Relaxed structures from a DFT study of the aqueous cleavage of the Si-O bond of Si(OH)2F-OSiH3 (a cluster model of SiO2) by HF with H3PO4; 3 further explicit waters, its parts already together

They can include metastable forms and fragments. Learned potentials proposed many of the starting structures.

The reactants' complex (2 F, 15 H, 10 O, 1 P and 2 Si atoms, singlet), relaxed in B3LYP-D4 in a continuum of water:
30
pbc="F F F"
O -0.335 0.484 -2.631
Si 0.992 -0.204 -2.027
O 1.615 0.556 -0.731
F 2.062 -0.126 -3.228
O 0.858 -1.761 -1.652
Si 0.012 -3.12 -1.258
F -2.254 0.958 -0.994
O -2.379 -0.946 2.933
P -1.14 -0.453 2.077
O -1.405 -0.795 0.576
O 0.029 -1.375 2.523
O -0.947 1.002 2.345
O -1.276 2.68 0.458
O 1.147 3.2 -0.452
O 2.289 -0.905 1.467
H -1.114 0.679 -2.035
H 1.51 1.537 -0.634
H 0.57 -4.234 -2.06
H -1.421 -2.944 -1.587
H 0.186 -3.414 0.179
H -1.719 2.036 -0.227
H -2.618 -1.884 2.826
H -1.831 -0.086 -0.024
H 0.952 -1.203 2.083
H -1.114 2.073 1.272
H -0.37 2.934 0.099
H 1.184 3.711 -1.277
H 1.713 3.678 0.177
H 2.101 -0.36 0.663
H 2.704 -1.717 1.136

The products' complex (2 F, 15 H, 10 O, 1 P and 2 Si atoms, singlet), relaxed in B3LYP-D4 in a continuum of water:
30
pbc="F F F"
O -2.495 0.549 -2.045
Si -1.187 -0.105 -2.699
O -0.313 -0.973 -1.659
F -0.242 0.993 -3.385
O 1.811 -1.287 1.531
Si 1.345 -2.849 1.85
F -1.679 -1.018 -3.913
O 0.033 0.709 1.814
P -1.386 0.378 1.391
O -2.034 1.334 0.428
O -2.327 0.282 2.67
O -1.43 -1.112 0.825
O 1.47 1.991 0.156
O -0.512 3.28 -0.763
O 2.107 -0.3 -0.971
H -2.419 0.864 -1.095
H 0.657 -0.759 -1.486
H 0.663 -3.454 0.68
H 0.44 -2.888 3.024
H 2.584 -3.61 2.134
H -0.994 -1.199 -0.061
H 1.792 1.24 -0.43
H -0.689 3.267 -1.717
H -1.942 -0.195 3.426
H 0.761 2.547 -0.35
H 0.918 1.512 0.887
H -1.164 2.657 -0.357
H 1.147 -0.566 1.705
H 2.896 -0.518 -1.492
H 2.188 -0.769 -0.099

An intermediate (2 F, 15 H, 10 O, 1 P and 2 Si atoms, singlet), relaxed in B3LYP-D4 in a continuum of water:
30
pbc="F F F"
O -1.366 0.381 0.021
Si -0.753 -0.278 -1.405
O 0.825 -0.869 -1.456
F -1.277 -1.808 -0.883
O -1.697 -0.347 -2.754
Si -2 0.618 -4.056
F -0.151 1.311 -1.854
O 0.838 0.611 4.329
P 0.846 0.505 2.753
O -0.509 -0.208 2.398
O 2.04 -0.211 2.212
O 0.755 2.001 2.347
O 1.398 2.645 -0.032
O 1.766 -2.148 0.593
O -0.491 -3.047 1.428
H -1.319 1.349 0.061
H 1.486 -0.226 -1.755
H -2.979 -0.101 -4.905
H -0.764 0.862 -4.838
H -2.583 1.916 -3.636
H 0.838 2.222 -0.72
H 0.96 -0.231 4.802
H -0.859 -0.035 1.459
H 1.933 -1.377 1.255
H 1.303 3.6 -0.17
H 1.006 2.247 1.374
H 0.927 -2.618 0.958
H 1.448 -1.693 -0.26
H -0.96 -2.713 0.635
H -0.661 -2.361 2.099

An intermediate (2 F, 15 H, 10 O, 1 P and 2 Si atoms, singlet), relaxed in B3LYP-D4 in a continuum of water:
30
pbc="F F F"
O 1.546 1.118 -1.696
Si 0.448 0.136 -2.415
O 0.183 -1.404 -1.825
F -0.584 0.743 -3.524
O -0.899 0.688 -1.164
Si -2.428 1.352 -1.475
F 1.509 -0.375 -3.596
O 1.879 -0.886 1.948
P 0.341 -0.978 1.722
O -0.276 0.31 1.249
O -0.163 -1.463 3.109
O 0.025 -2.142 0.71
O 3.34 -0.197 -0.034
O -2.701 -1.56 3.496
O 0.984 2.637 0.449
H 1.279 1.729 -0.957
H 0.708 -2.09 -2.266
H -2.264 2.655 -2.148
H -3.042 1.516 -0.141
H -3.205 0.41 -2.305
H 0.049 -1.88 -0.26
H 3.713 -0.973 -0.482
H -3.144 -2.094 2.816
H -1.177 -1.495 3.241
H 2.778 0.252 -0.708
H 2.455 -0.614 1.137
H -3.108 -0.681 3.427
H -0.672 0.514 -0.17
H 1.812 2.876 0.891
H 0.615 1.892 0.971
